Relaxed surfaces of Zn4Be12Se15 (I-43m)

Miller indices refer to the conventional cell with roughly a = 10.3 Å. A slab's termination, or an adsorbate's site, needn't be the most stable one. Unless it was free, the lattice is the bulk crystal's, which may come from another functional.

A (110) slab (24 Be, 30 Se and 8 Zn atoms), relaxed in r2SCAN+rVV10 with the first 25 atoms held:
62
Lattice="8.9415 0 0 -2.9805 8.4301 0 0 0 27.0993" pbc="T T F"
Be 5.232 4.246 10.665
Be 2.259 6.348 10.665
Se 2.937 1.09 12.382
Se 0.049 3.133 12.382
Be 2.252 3.184 12.396
Be 5.159 1.051 12.45
Be -0.729 5.215 12.45
Se 6.01 5.228 12.502
Se 2.926 7.409 12.502
Zn 5.372 7.598 12.829
Zn 1.766 0 14.271
Zn -0.589 1.665 14.271
Se 5.906 2.042 14.271
Se 2.98 4.215 14.271
Be 5.24 4.164 14.271
Se -0.043 6.249 14.271
Be 2.179 6.328 14.271
Zn 5.372 7.598 15.713
Se 6.01 5.228 16.039
Se 2.926 7.409 16.039
Be 5.159 1.051 16.091
Be 2.252 3.184 16.145
Be -0.729 5.215 16.091
Se 2.937 1.09 16.159
Se 0.049 3.133 16.159
Se 5.805 1.972 6.765
Se -0.075 6.13 6.765
Se 5.897 8.339 6.864
Be 7.888 1.794 7.313
Be -0.938 8.035 7.313
Zn 4.502 3.946 7.42
Zn 2.219 5.56 7.42
Zn 2.301 3.254 8.51
Se 3.024 0.944 8.702
Be 5.243 1.013 8.68
Se -0.118 3.166 8.702
Be -0.793 5.281 8.68
Se 5.938 5.321 8.847
Se 3.037 7.372 8.847
Be 5.237 7.406 8.802
Be 2.251 0.004 10.59
Se 0.046 0.065 10.612
Be -0.746 2.123 10.59
Se 5.936 2.099 10.595
Se 0 6.296 10.595
Se 3.023 4.275 10.662
Se 0.067 0.095 17.926
Se 5.952 2.134 17.896
Se 3.05 4.313 17.868
Se 0.028 6.323 17.896
Be 2.292 0.023 18.04
Be -0.742 2.168 18.04
Be 5.255 4.276 17.953
Be 2.28 6.379 17.953
Be 5.04 7.128 19.236
Be 5.067 0.771 19.33
Be -0.962 5.034 19.33
Zn 2.041 2.887 19.475
Se 5.916 5.273 19.825
Se 2.999 7.335 19.825
Se 3.035 0.822 19.984
Se -0.237 3.136 19.984

A (100) slab (24 Be, 30 Se and 8 Zn atoms), relaxed in r2SCAN+rVV10:
62
Lattice="10.3247 0 0 0 10.3247 0 0 0 27.3876" pbc="T T F"
Zn 1.318 1.318 8.312
Zn 9.007 9.007 8.312
Se 7.44 0.301 8.404
Se 10.024 2.885 8.404
Se 0.301 7.44 8.404
Se 2.885 10.024 8.404
Be 8.873 1.452 9.848
Be 1.452 8.873 9.848
Be 3.613 0.894 10.033
Be 0.894 3.613 10.033
Be 9.431 6.712 10.033
Be 6.712 9.431 10.033
Se 2.656 2.656 10.882
Se 7.669 7.669 10.882
Se 0 0 10.956
Se 7.632 2.692 11.094
Se 2.692 7.632 11.094
Se 5.162 0 11.212
Se 0 5.162 11.212
Zn 4.332 4.332 12.134
Zn 5.993 5.993 12.134
Be 1.324 1.324 12.332
Be 9.001 9.001 12.332
Be 6.534 1.382 12.467
Be 8.942 3.791 12.467
Be 1.382 6.534 12.467
Be 3.791 8.942 12.467
Se 2.584 0.066 13.606
Se 0.066 2.584 13.606
Se 10.259 7.741 13.606
Se 7.741 10.259 13.606
Se 5.228 2.578 13.781
Se 7.746 5.096 13.781
Se 2.578 5.228 13.781
Se 5.096 7.746 13.781
Be 3.78 1.371 14.921
Be 1.371 3.78 14.921
Be 8.953 6.545 14.921
Be 6.545 8.953 14.921
Be 6.486 3.838 15.056
Be 3.838 6.486 15.056
Zn 9.494 0.83 15.253
Zn 0.83 9.494 15.253
Se 5.162 0 16.176
Se 0 5.162 16.176
Se 2.47 2.47 16.293
Se 7.855 7.855 16.293
Se 5.162 5.162 16.432
Se 7.818 2.507 16.506
Se 2.507 7.818 16.506
Be 6.056 1.549 17.355
Be 8.775 4.269 17.355
Be 1.549 6.056 17.355
Be 4.269 8.775 17.355
Be 3.711 3.711 17.54
Be 6.614 6.614 17.54
Se 4.862 2.278 18.984
Se 2.278 4.862 18.984
Se 8.047 5.463 18.984
Se 5.463 8.047 18.984
Zn 6.48 3.844 19.075
Zn 3.844 6.48 19.075

A (110) slab (24 Be, 30 Se and 8 Zn atoms), relaxed in r2SCAN+rVV10 with the first 30 atoms held:
62
Lattice="8.9415 0 0 -2.9805 8.4301 0 0 0 26.8243" pbc="T T F"
Se 0 0 10.665
Se 5.918 2.034 10.665
Be 8.14 2.113 10.665
Zn 4.747 4.215 10.665
Zn 2.392 5.88 10.665
Se -0.055 6.257 10.665
Be -0.721 8.379 10.665
Zn 2.392 3.382 12.107
Se 3.03 1.013 12.434
Se -0.055 3.194 12.434
Be 5.232 1 12.485
Be -0.802 5.266 12.485
Be 5.232 7.399 12.539
Se 5.918 5.306 12.554
Se 3.03 7.348 12.554
Be 2.252 0.031 14.271
Se 0.049 0.069 14.308
Be -0.721 2.133 14.271
Se 5.961 2.108 14.315
Se 3.03 4.284 14.322
Se 0 6.323 14.315
Be 5.232 4.246 14.36
Be 2.259 6.348 14.36
Se 2.937 1.09 16.077
Be 5.159 1.051 16.145
Se 0.049 3.133 16.077
Be 2.252 3.184 16.091
Be -0.729 5.215 16.145
Se 6.01 5.228 16.197
Se 2.926 7.409 16.197
Se 0.007 0.009 6.868
Se 5.937 2.05 6.932
Se 2.965 4.193 6.858
Se -0.046 6.281 6.932
Be 8.025 1.856 7.437
Be 5.032 3.956 7.376
Be 2.052 6.063 7.376
Be -0.925 8.184 7.437
Be 5.255 7.432 8.724
Be 5.245 1.012 8.799
Be -0.794 5.282 8.799
Se 5.924 5.325 8.766
Se 3.046 7.36 8.766
Se 3.037 1.021 8.887
Se -0.05 3.203 8.887
Zn 2.403 3.398 9.125
Zn 5.376 7.603 16.445
Zn 8.332 1.69 18.033
Se 5.88 2.07 17.983
Se 2.988 4.226 17.972
Se -0.008 6.233 17.983
Zn -1.184 8.419 18.033
Be 5.25 4.222 18.061
Be 2.231 6.357 18.061
Zn 5.259 7.438 19.023
Be 4.881 0.738 19.355
Be 2.04 2.885 19.404
Be -0.931 4.848 19.355
Se 5.985 5.276 19.873
Se 2.98 7.402 19.873
Se 2.849 1.002 20.017
Se -0.005 3.02 20.017

A (321) slab (48 Be, 60 Se and 16 Zn atoms), relaxed in r2SCAN+rVV10 with the first 48 atoms held:
124
Lattice="8.9415 0 0 -2.9805 22.304 0 0 0 24.4865" pbc="T T F"
Se 2.937 5.192 10.401
Be 5.159 5.177 10.478
Se -0.043 10.684 10.497
Be 2.179 10.759 10.471
Se 6.01 16.323 10.543
Be -0.729 16.368 10.512
Be 5.232 21.95 10.505
Se 3.03 21.974 10.457
Be -0.721 19.924 11.113
Se 5.906 3.236 11.206
Be 5.24 8.714 11.18
Se 2.98 8.762 11.163
Be 2.179 14.334 11.16
Se -0.043 14.394 11.211
Se 5.961 19.914 11.163
Zn 5.372 12.43 11.419
Zn 8.353 3.521 11.453
Se 2.926 12.359 11.789
Be 2.252 17.938 11.801
Se 0.049 17.986 11.824
Be 2.252 1.145 11.875
Se 0.049 1.175 11.92
Se 5.906 6.709 11.874
Zn -0.589 6.353 11.998
Zn 1.766 4.779 12.543
Se 6.01 10.298 12.503
Se 2.98 15.931 12.543
Se 0.049 21.46 12.492
Be 2.252 21.513 12.489
Be -0.729 10.303 12.556
Be 5.24 15.97 12.576
Be 5.159 2.793 13.231
Se 6.01 14.008 13.217
Se 2.937 19.53 13.161
Be 5.159 19.515 13.238
Se 2.937 2.719 13.257
Se 0.049 8.358 13.302
Be 2.252 8.402 13.271
Be -0.729 13.984 13.265
Be 8.22 0.748 13.939
Se 5.961 0.797 13.922
Be 5.159 6.369 13.919
Se 0 11.949 13.922
Be 2.259 11.958 13.872
Se 2.937 6.428 13.97
Se 5.906 17.574 13.965
Zn -0.589 4.465 14.178
Zn -0.589 17.859 14.212
Se 5.841 14.711 6.749
Se 2.936 3.821 6.844
Se -0.037 9.417 6.967
Be -1.139 14.882 7.408
Zn 4.449 20.468 7.444
Be 4.885 3.807 7.466
Be 1.949 9.385 7.499
Se -0.179 12.997 7.489
Se 5.928 1.933 7.65
Se 2.98 7.519 7.574
Se 5.831 18.476 7.555
Be -1.119 18.664 8.111
Be 4.979 7.613 8.167
Be 1.794 13.008 8.196
Se 8.908 0.087 8.347
Be 7.935 2.008 8.257
Se 5.929 5.621 8.346
Se -0.096 16.715 8.307
Se 2.963 11.217 8.356
Zn 2.395 20.481 8.521
Be 2.035 0.016 8.816
Be 8.038 5.554 8.781
Be 2.35 3.658 8.855
Be 1.997 16.614 8.859
Se -0.056 20.356 8.932
Se 0.074 3.678 9.034
Be -0.675 9.162 8.963
Zn 5.326 11.65 9.02
Zn 5.346 14.548 8.994
Se 6.02 9.23 9.108
Se 2.855 14.674 9.061
Be 5.269 1.612 9.748
Be 2.299 7.17 9.654
Zn -1.157 12.711 9.718
Be 5.234 18.244 9.687
Se 2.989 18.257 9.747
Se 2.998 1.632 9.816
Se 0.062 7.156 9.755
Se 5.9 4.384 14.594
Se 3.059 10.018 14.56
Be 5.288 10.099 14.583
Be 2.32 15.594 14.648
Zn -0.588 21.013 14.749
Se 5.862 21.059 14.683
Se 0.069 15.51 14.752
Se 3.15 13.559 15.111
Se 0.143 2.321 15.21
Se 6.02 7.991 15.2
Be 2.429 2.286 15.416
Be -0.591 7.954 15.433
Be 5.39 13.516 15.359
Zn 2.338 19.074 15.484
Se 0.004 5.934 16.041
Be 2.207 5.88 16.043
Be -0.836 11.475 16.044
Be 5.232 0.364 16.062
Se 5.919 11.525 16.074
Be 5.162 17.086 16.074
Se 3.045 0.371 16.313
Se 2.929 16.925 16.252
Zn -1.081 19.068 16.25
Be 4.97 3.59 16.411
Zn 2.018 9.153 16.539
Be -1.017 14.708 16.485
Be 4.932 20.274 16.511
Be 7.603 2.433 16.603
Be 4.65 7.711 16.685
Se 2.932 3.928 16.8
Zn 1.71 13.359 16.836
Se 5.891 15.12 16.798
Se -0.229 9.537 16.928
Se 2.936 20.802 17.02
Se 5.954 18.699 17.547
Se 5.912 2.068 17.61
Se 2.997 7.339 17.75
Se -0.318 13.071 17.72

A (211) slab (36 Be, 45 Se and 12 Zn atoms), relaxed in r2SCAN+rVV10 with the first 39 atoms held:
93
Lattice="8.9415 0 0 0 14.6014 0 0 0 26.5985" pbc="T T F"
Se 3.03 1.769 11.198
Be 5.232 1.821 11.185
Be 5.159 5.48 11.236
Be 5.159 9.121 11.236
Se 3.03 12.833 11.198
Be 5.232 12.781 11.185
Se 2.937 5.412 11.276
Se 2.937 9.189 11.276
Zn 8.353 7.301 11.851
Se 5.918 0 12.22
Se 5.906 7.301 12.228
Be 8.14 0 12.298
Be 8.22 3.606 12.319
Se 5.961 3.65 12.293
Se 5.961 10.951 12.293
Be 8.22 10.996 12.319
Se 0.049 5.412 13.318
Se 0.049 9.189 13.318
Se 8.887 1.769 13.379
Be 2.252 5.426 13.37
Be 2.252 9.175 13.37
Se 8.887 12.833 13.379
Zn 2.392 1.442 13.568
Zn 2.392 13.159 13.568
Be 5.24 7.301 14.349
Zn 4.747 0 14.4
Be 5.232 3.695 14.431
Se 2.98 7.301 14.4
Be 5.232 10.907 14.431
Se 3.03 3.657 14.47
Se 3.03 10.944 14.47
Se 6.01 5.532 15.413
Be 8.213 5.48 15.4
Se 6.01 9.069 15.413
Be 8.213 9.121 15.4
Be 8.14 1.821 15.452
Se 5.918 1.889 15.491
Se 5.918 12.713 15.491
Be 8.14 12.781 15.452
Se 8.746 12.667 6.877
Se 8.581 2.234 6.994
Se 8.768 6.517 7.153
Be 1.76 12.669 7.445
Be 1.666 2 7.473
Be 1.801 5.839 7.589
Se 2.64 0.083 7.869
Se 2.755 3.801 7.982
Zn 8.199 4.446 8.045
Se 2.901 7.538 7.972
Se 2.9 10.943 8.043
Zn 4.913 14.521 8.39
Be 4.948 10.869 8.532
Be 4.811 3.716 8.575
Be 4.864 7.262 8.586
Be 8.329 12.596 8.962
Be 8.22 1.778 9.135
Se 5.919 1.936 9.087
Se 5.895 5.435 9.083
Se 6.004 9.003 9.083
Se 6.043 12.615 9.106
Zn 8.428 8.003 9.355
Zn 1.758 7.337 10.244
Se 8.934 10.846 10.19
Be 2.173 10.968 10.178
Se 8.87 14.531 10.172
Be 2.157 14.596 10.159
Se 0 3.565 10.26
Be 2.174 3.609 10.298
Zn 2.657 14.483 15.925
Se 0.051 10.965 16.447
Se 8.911 0.016 16.544
Se 8.939 3.648 16.491
Se 8.917 7.301 16.481
Be 2.28 3.78 16.559
Be 2.259 7.293 16.61
Be 2.447 10.878 16.637
Se 3.056 1.856 17.403
Be 5.153 12.747 17.648
Se 2.947 12.773 17.611
Be 5.308 1.839 17.713
Zn 5.105 5.48 17.729
Se 2.75 5.507 17.792
Zn 5.116 8.955 17.784
Se 2.764 9.068 17.8
Zn 6.912 7.246 17.924
Be 7.546 10.94 17.894
Be 1.321 0.998 18.194
Be 8.019 3.174 18.408
Be 7.802 0.372 18.468
Se 5.8 14.55 18.762
Se 6.019 3.588 18.931
Se 5.897 11 19.003
Se 0.033 1.659 19.707

A (110) slab (48 Be, 60 Se and 16 Zn atoms), relaxed in r2SCAN+rVV10:
124
Lattice="8.9415 0 0 -2.9805 16.8602 0 0 0 28.5414" pbc="T T F"
Se -0.076 6.407 6.745
Se 5.77 10.711 6.706
Se 2.957 8.542 6.874
Be 1.882 6.705 7.239
Be 5.027 8.796 7.311
Zn -0.975 11.055 7.4
Zn 1.06 12.331 7.645
Se 5.782 13.784 8.541
Se 0.128 15.928 8.532
Se 2.855 5.178 8.599
Be -0.588 7.296 8.585
Se 6.031 1.037 8.715
Se -0.026 3.086 8.686
Se 6.106 7.52 8.68
Be 5.239 11.684 8.651
Zn -0.806 13.725 8.72
Be 2.302 9.463 8.791
Se 3 11.579 8.85
Se 0.086 9.431 8.885
Zn 5.134 5.434 9.064
Be 2.006 3.264 9.191
Be 2.139 16.033 9.222
Be 8.071 1.234 9.317
Be 5.288 14.648 10.486
Be -0.642 16.749 10.461
Se 3.06 2.049 10.629
Be 5.319 1.995 10.576
Be -0.606 4.132 10.567
Se 0.034 6.277 10.586
Be 2.265 6.268 10.553
Se 3.082 8.327 10.584
Be 5.298 8.438 10.568
Se 5.993 10.565 10.577
Se -2.856 16.717 10.626
Se 6.111 4.063 10.693
Be -0.694 10.453 10.677
Se 0.08 12.528 10.698
Be 2.285 12.565 10.691
Se 3.026 14.687 10.666
Be 5.303 5.201 12.428
Se 3.09 5.259 12.358
Be -0.744 7.318 12.436
Se 5.973 7.308 12.361
Be 5.286 11.617 12.44
Be -0.688 13.643 12.433
Se 6.052 13.697 12.358
Se 0.005 15.739 12.355
Se 5.976 0.98 12.488
Se 0.114 3.149 12.484
Be 2.314 3.176 12.469
Se -0.012 9.395 12.507
Se 3.081 11.579 12.51
Be 2.222 15.773 12.475
Zn 2.437 9.21 12.803
Zn 8.436 0.766 12.858
Se 3.018 2.143 14.271
Be 5.24 2.059 14.271
Be -0.639 4.216 14.271
Se 6.034 4.176 14.271
Se 0.006 6.336 14.271
Zn 2.454 6.736 14.271
Zn 4.805 8.387 14.271
Be -0.759 10.477 14.271
Se 5.965 10.574 14.271
Se 0.041 12.6 14.271
Be 2.298 12.644 14.271
Se 2.963 14.767 14.271
Zn 5.409 15.111 14.271
Zn -1.129 16.818 14.271
Zn 8.436 0.766 15.683
Zn 2.437 9.21 15.738
Se -0.012 9.395 16.035
Se 3.081 11.579 16.031
Se 5.976 0.98 16.053
Se 0.114 3.149 16.058
Be 2.314 3.176 16.073
Be 5.303 5.201 16.113
Be -0.744 7.318 16.105
Be 5.286 11.617 16.101
Be -0.688 13.643 16.108
Be 2.222 15.773 16.067
Se 3.09 5.259 16.184
Se 5.973 7.308 16.18
Se 6.052 13.697 16.183
Se 0.005 15.739 16.187
Se 6.111 4.063 17.848
Se 0.08 12.528 17.843
Se 3.06 2.049 17.913
Be -0.694 10.453 17.865
Be 2.285 12.565 17.85
Se 3.026 14.687 17.875
Se -2.856 16.717 17.916
Be 5.319 1.995 17.966
Be -0.606 4.132 17.974
Se 0.034 6.277 17.955
Be 2.265 6.268 17.989
Se 3.082 8.327 17.958
Be 5.298 8.438 17.973
Se 5.993 10.565 17.965
Be 5.288 14.648 18.055
Be -0.642 16.749 18.081
Be 8.071 1.234 19.224
Be 2.006 3.264 19.35
Be 2.139 16.033 19.319
Zn 5.134 5.434 19.477
Se 0.086 9.431 19.657
Se 3 11.579 19.692
Se 6.031 1.037 19.827
Be 2.302 9.463 19.75
Zn -0.806 13.725 19.821
Se -0.026 3.086 19.856
Se 2.855 5.178 19.942
Se 6.106 7.52 19.862
Be 5.239 11.684 19.89
Be -0.588 7.296 19.956
Se 5.782 13.784 20
Se 0.128 15.928 20.009
Zn 1.06 12.331 20.896
Zn -0.975 11.055 21.141
Be 5.027 8.796 21.231
Be 1.882 6.705 21.302
Se 2.957 8.542 21.667
Se -0.076 6.407 21.797
Se 5.77 10.711 21.836
